Relaxed structures from a DFT study of CCHCHCHCHO adsorbed on Rh(211)

They can include metastable forms and reference structures, such as a clean host or a free molecule. Learned potentials proposed many of the starting structures, and made any amorphous part.

A slab (C5H4ORh72), relaxed in rev-vdW-DF2 with the first 36 atoms held:
82
Lattice="10.4379 0 0 -2.0876 10.227 0 0 0 25" pbc="T T F"
Rh 9.394 0.852 6
Rh 7.307 2.557 6
Rh 5.219 4.261 6
Rh 3.131 5.966 6
Rh 1.044 7.67 6
Rh -1.044 9.375 6
Rh 3.479 0 6.778
Rh 1.392 1.704 6.778
Rh -0.696 3.409 6.778
Rh 7.654 5.114 6.778
Rh 5.567 6.818 6.778
Rh 3.479 8.523 6.778
Rh 5.915 0.852 7.556
Rh 3.827 2.557 7.556
Rh 1.74 4.261 7.556
Rh -0.348 5.966 7.556
Rh 8.002 7.67 7.556
Rh 5.915 9.375 7.556
Rh 0 0 8.334
Rh 8.35 1.704 8.334
Rh 6.263 3.409 8.334
Rh 4.175 5.114 8.334
Rh 2.088 6.818 8.334
Rh 0 8.523 8.334
Rh 2.436 0.852 9.112
Rh 0.348 2.557 9.112
Rh 8.698 4.261 9.112
Rh 6.611 5.966 9.112
Rh 4.523 7.67 9.112
Rh 2.436 9.375 9.112
Rh 6.959 0 9.89
Rh 4.871 1.704 9.89
Rh 2.783 3.409 9.89
Rh 0.696 5.114 9.89
Rh -1.392 6.818 9.89
Rh 6.959 8.523 9.89
Rh 5.214 4.251 10.642
Rh 3.126 5.956 10.633
Rh 1.033 7.658 10.646
Rh -1.05 9.373 10.645
Rh 9.383 0.842 10.654
Rh 7.295 2.542 10.652
Rh 1.371 1.682 11.403
Rh 9.716 3.392 11.402
Rh 7.628 5.099 11.423
Rh 5.549 6.791 11.435
Rh 3.469 8.491 11.415
Rh 1.378 10.206 11.399
Rh 5.925 0.847 12.178
Rh 3.823 2.557 12.18
Rh 1.722 4.25 12.151
Rh -0.369 5.979 12.212
Rh 8.001 7.671 12.162
Rh 5.914 9.331 12.223
Rh 0.002 0 13.036
Rh 8.361 1.696 13.04
Rh 6.253 3.392 13.017
Rh 4.151 5.116 13.024
Rh 2.088 6.825 13.018
Rh 0.004 8.521 13.02
Rh 2.425 0.838 13.697
Rh 0.349 2.545 13.708
Rh 8.701 4.218 13.681
Rh 2.421 9.41 13.699
Rh 6.599 5.893 13.811
Rh 4.506 7.687 13.893
Rh 6.923 0.022 14.426
Rh 4.823 1.677 14.418
Rh 0.722 5.092 14.433
Rh -1.382 6.802 14.438
Rh 6.968 8.51 14.447
Rh 2.775 3.418 14.451
C 2.784 5.54 14.601
C 3.307 6.591 15.472
C 5.702 5.772 15.773
H 5.384 4.732 15.916
C 4.668 6.806 15.858
C 7.086 6.029 16.003
H 2.559 7.225 15.966
O 7.657 7.249 16.09
H 7.706 5.205 16.383
H 4.844 7.609 16.584

A slab (C5H4ORh72), relaxed in rev-vdW-DF2 with the first 36 atoms held:
82
Lattice="10.4379 0 0 -2.0876 10.227 0 0 0 25" pbc="T T F"
Rh 9.394 0.852 6
Rh 7.307 2.557 6
Rh 5.219 4.261 6
Rh 3.131 5.966 6
Rh 1.044 7.67 6
Rh -1.044 9.375 6
Rh 3.479 0 6.778
Rh 1.392 1.704 6.778
Rh -0.696 3.409 6.778
Rh 7.654 5.114 6.778
Rh 5.567 6.818 6.778
Rh 3.479 8.523 6.778
Rh 5.915 0.852 7.556
Rh 3.827 2.557 7.556
Rh 1.74 4.261 7.556
Rh -0.348 5.966 7.556
Rh 8.002 7.67 7.556
Rh 5.915 9.375 7.556
Rh 0 0 8.334
Rh 8.35 1.704 8.334
Rh 6.263 3.409 8.334
Rh 4.175 5.114 8.334
Rh 2.088 6.818 8.334
Rh 0 8.523 8.334
Rh 2.436 0.852 9.112
Rh 0.348 2.557 9.112
Rh 8.698 4.261 9.112
Rh 6.611 5.966 9.112
Rh 4.523 7.67 9.112
Rh 2.436 9.375 9.112
Rh 6.959 0 9.89
Rh 4.871 1.704 9.89
Rh 2.783 3.409 9.89
Rh 0.696 5.114 9.89
Rh -1.392 6.818 9.89
Rh 6.959 8.523 9.89
Rh 9.392 0.852 10.638
Rh 5.209 4.24 10.645
Rh 3.123 5.951 10.646
Rh 1.017 7.664 10.625
Rh 7.294 2.543 10.652
Rh -1.061 9.364 10.651
Rh 1.378 1.689 11.401
Rh 9.728 3.391 11.399
Rh 7.64 5.088 11.4
Rh 5.545 6.796 11.41
Rh 3.469 8.505 11.394
Rh 1.368 10.206 11.395
Rh 5.912 0.857 12.176
Rh 3.811 2.572 12.209
Rh 1.73 4.241 12.199
Rh -0.322 5.955 12.207
Rh 8.002 7.666 12.181
Rh 5.92 9.385 12.164
Rh 8.341 1.709 13.034
Rh 6.242 3.419 13.028
Rh 2.058 6.842 13.001
Rh 0.001 8.51 13.016
Rh 8.34 10.226 13.034
Rh 4.159 5.102 13.126
Rh 2.42 0.791 13.692
Rh 0.314 2.526 13.679
Rh 8.694 4.261 13.687
Rh 6.641 5.949 13.71
Rh 2.42 9.399 13.702
Rh 4.509 7.669 13.818
Rh 4.848 1.643 14.411
Rh 9.004 6.797 14.418
Rh 6.921 8.477 14.408
Rh 4.836 10.189 14.409
Rh 2.763 3.276 14.513
C 3.256 6.288 14.491
Rh 0.726 5.13 14.554
C 2.558 5.754 15.636
C 3.175 4.501 16.148
H 4.253 4.537 16.347
O 0.19 4.243 16.397
H 2.122 6.469 16.355
C 2.435 3.436 16.754
C 1.02 3.452 16.938
H 2.979 2.675 17.316
H 0.59 2.707 17.634

A slab (C5H4ORh72), relaxed in rev-vdW-DF2 with the first 36 atoms held:
82
Lattice="10.4379 0 0 -2.0876 10.227 0 0 0 25" pbc="T T F"
Rh 9.394 0.852 6
Rh 7.307 2.557 6
Rh 5.219 4.261 6
Rh 3.131 5.966 6
Rh 1.044 7.67 6
Rh -1.044 9.375 6
Rh 3.479 0 6.778
Rh 1.392 1.704 6.778
Rh -0.696 3.409 6.778
Rh 7.654 5.114 6.778
Rh 5.567 6.818 6.778
Rh 3.479 8.523 6.778
Rh 5.915 0.852 7.556
Rh 3.827 2.557 7.556
Rh 1.74 4.261 7.556
Rh -0.348 5.966 7.556
Rh 8.002 7.67 7.556
Rh 5.915 9.375 7.556
Rh 0 0 8.334
Rh 8.35 1.704 8.334
Rh 6.263 3.409 8.334
Rh 4.175 5.114 8.334
Rh 2.088 6.818 8.334
Rh 0 8.523 8.334
Rh 2.436 0.852 9.112
Rh 0.348 2.557 9.112
Rh 8.698 4.261 9.112
Rh 6.611 5.966 9.112
Rh 4.523 7.67 9.112
Rh 2.436 9.375 9.112
Rh 6.959 0 9.89
Rh 4.871 1.704 9.89
Rh 2.783 3.409 9.89
Rh 0.696 5.114 9.89
Rh -1.392 6.818 9.89
Rh 6.959 8.523 9.89
Rh 9.385 0.845 10.636
Rh 7.29 2.55 10.644
Rh 3.125 5.96 10.65
Rh 1.037 7.655 10.648
Rh -1.041 9.355 10.633
Rh 5.202 4.255 10.654
Rh 1.391 1.696 11.402
Rh 9.732 3.381 11.418
Rh 7.629 5.095 11.412
Rh 5.544 6.802 11.401
Rh 3.458 8.507 11.411
Rh 1.364 10.215 11.423
Rh 5.904 0.855 12.185
Rh 3.834 2.548 12.226
Rh 1.751 4.25 12.178
Rh -0.346 5.962 12.171
Rh 7.994 7.676 12.189
Rh 5.917 9.372 12.176
Rh 8.31 1.724 12.966
Rh 6.25 3.417 13.025
Rh 4.175 5.119 13.049
Rh 2.088 6.819 13.044
Rh 0.013 8.487 13.013
Rh 8.33 10.199 12.952
Rh 8.686 4.268 13.702
Rh 6.601 6 13.712
Rh 4.53 7.66 13.702
Rh 2.392 9.362 13.702
Rh 2.408 0.823 13.833
Rh 0.299 2.55 13.821
Rh 2.761 3.442 14.437
Rh 0.655 5.075 14.415
Rh 9.026 6.774 14.416
Rh 4.833 10.184 14.438
Rh 4.856 1.669 14.521
Rh 7.012 8.588 14.531
C 0.555 0.769 14.689
H 8.398 1.933 15.601
C 8.3 10.125 15.683
C 8.053 0.952 15.954
H -1.426 9.495 16.232
C 6.951 10.137 16.187
O 5.821 1.84 16.306
C 6.688 0.847 16.412
H 6.757 9.464 17.032
H 6.402 0.005 17.07

A slab (C5H4ORh72), relaxed in rev-vdW-DF2 with the first 36 atoms held:
82
Lattice="10.4379 0 0 -2.0876 10.227 0 0 0 25" pbc="T T F"
Rh 9.394 0.852 6
Rh 7.307 2.557 6
Rh 5.219 4.261 6
Rh 3.131 5.966 6
Rh 1.044 7.67 6
Rh -1.044 9.375 6
Rh 3.479 0 6.778
Rh 1.392 1.704 6.778
Rh -0.696 3.409 6.778
Rh 7.654 5.114 6.778
Rh 5.567 6.818 6.778
Rh 3.479 8.523 6.778
Rh 5.915 0.852 7.556
Rh 3.827 2.557 7.556
Rh 1.74 4.261 7.556
Rh -0.348 5.966 7.556
Rh 8.002 7.67 7.556
Rh 5.915 9.375 7.556
Rh 0 0 8.334
Rh 8.35 1.704 8.334
Rh 6.263 3.409 8.334
Rh 4.175 5.114 8.334
Rh 2.088 6.818 8.334
Rh 0 8.523 8.334
Rh 2.436 0.852 9.112
Rh 0.348 2.557 9.112
Rh 8.698 4.261 9.112
Rh 6.611 5.966 9.112
Rh 4.523 7.67 9.112
Rh 2.436 9.375 9.112
Rh 6.959 0 9.89
Rh 4.871 1.704 9.89
Rh 2.783 3.409 9.89
Rh 0.696 5.114 9.89
Rh -1.392 6.818 9.89
Rh 6.959 8.523 9.89
Rh 9.375 0.847 10.676
Rh 7.297 2.545 10.653
Rh 5.208 4.244 10.653
Rh 3.117 5.946 10.667
Rh 1.039 7.659 10.652
Rh -1.06 9.36 10.652
Rh 1.373 1.683 11.394
Rh 9.729 3.384 11.397
Rh 7.631 5.079 11.402
Rh 5.554 6.792 11.39
Rh 3.465 8.498 11.397
Rh 1.371 10.199 11.402
Rh 5.907 0.841 12.155
Rh 3.828 2.554 12.188
Rh 1.733 4.269 12.205
Rh -0.341 5.971 12.172
Rh 8.016 7.654 12.199
Rh 5.915 9.362 12.181
Rh 4.182 5.093 13.036
Rh 2.08 6.809 13.047
Rh 0 8.518 13.026
Rh 8.341 10.215 13.029
Rh 6.285 3.401 13.101
Rh 8.379 1.74 13.197
Rh 2.438 0.82 13.693
Rh 0.426 2.505 13.688
Rh 8.71 4.335 13.675
Rh 6.581 5.993 13.692
Rh 4.493 7.615 13.682
Rh 2.41 9.35 13.696
Rh 2.779 3.341 14.426
Rh 6.882 8.495 14.41
Rh 4.802 10.159 14.431
Rh 4.869 1.67 14.464
Rh 0.621 5.011 14.531
Rh -1.394 6.865 14.473
C 6.894 2.019 14.69
C 8.083 2.416 15.394
C 8.461 3.805 15.679
H 8.661 1.634 15.913
H 7.648 4.472 16.003
C -0.632 4.113 16.192
O -1.048 6.488 16.422
H -0.019 3.292 16.583
C -0.246 5.443 16.557
H 0.619 5.585 17.223

A slab (C5H4ORh72), relaxed in rev-vdW-DF2 with the first 36 atoms held:
82
Lattice="10.4379 0 0 -2.0876 10.227 0 0 0 25" pbc="T T F"
Rh 9.394 0.852 6
Rh 7.307 2.557 6
Rh 5.219 4.261 6
Rh 3.131 5.966 6
Rh 1.044 7.67 6
Rh -1.044 9.375 6
Rh 3.479 0 6.778
Rh 1.392 1.704 6.778
Rh -0.696 3.409 6.778
Rh 7.654 5.114 6.778
Rh 5.567 6.818 6.778
Rh 3.479 8.523 6.778
Rh 5.915 0.852 7.556
Rh 3.827 2.557 7.556
Rh 1.74 4.261 7.556
Rh -0.348 5.966 7.556
Rh 8.002 7.67 7.556
Rh 5.915 9.375 7.556
Rh 0 0 8.334
Rh 8.35 1.704 8.334
Rh 6.263 3.409 8.334
Rh 4.175 5.114 8.334
Rh 2.088 6.818 8.334
Rh 0 8.523 8.334
Rh 2.436 0.852 9.112
Rh 0.348 2.557 9.112
Rh 8.698 4.261 9.112
Rh 6.611 5.966 9.112
Rh 4.523 7.67 9.112
Rh 2.436 9.375 9.112
Rh 6.959 0 9.89
Rh 4.871 1.704 9.89
Rh 2.783 3.409 9.89
Rh 0.696 5.114 9.89
Rh -1.392 6.818 9.89
Rh 6.959 8.523 9.89
Rh 9.377 0.841 10.65
Rh 7.295 2.548 10.65
Rh 3.126 5.949 10.638
Rh 1.043 7.659 10.62
Rh -1.053 9.366 10.628
Rh 5.213 4.249 10.652
Rh 1.375 1.675 11.418
Rh 9.72 3.386 11.408
Rh 7.633 5.089 11.404
Rh 5.548 6.799 11.401
Rh 3.453 8.502 11.426
Rh 1.371 10.202 11.43
Rh 5.89 0.822 12.19
Rh 3.813 2.537 12.189
Rh 1.74 4.26 12.172
Rh -0.379 5.958 12.162
Rh 8.004 7.666 12.179
Rh 5.923 9.371 12.19
Rh 8.343 1.717 13.045
Rh 6.263 3.409 13.047
Rh 4.172 5.116 13.032
Rh 2.097 6.815 13.006
Rh 0.027 8.505 12.965
Rh 8.338 10.221 12.985
Rh 0.329 2.549 13.687
Rh 8.683 4.275 13.711
Rh 6.591 5.939 13.691
Rh 4.571 7.674 13.705
Rh 2.396 0.838 13.809
Rh 2.412 9.369 13.941
Rh 4.88 1.727 14.419
Rh 2.73 3.4 14.414
Rh 0.694 5.113 14.426
Rh 4.872 10.203 14.424
Rh -1.297 6.862 14.499
Rh 6.939 8.511 14.454
C 0.746 7.211 14.57
C 1.562 8.001 15.483
O 8.651 8.656 15.776
C -1.234 9.83 15.817
C 0.154 10.192 15.814
C 1.354 9.348 15.903
H 0.164 0.44 16.015
H 2.361 7.456 16.001
H 2.364 0.917 16.349
H 2.074 9.704 16.648
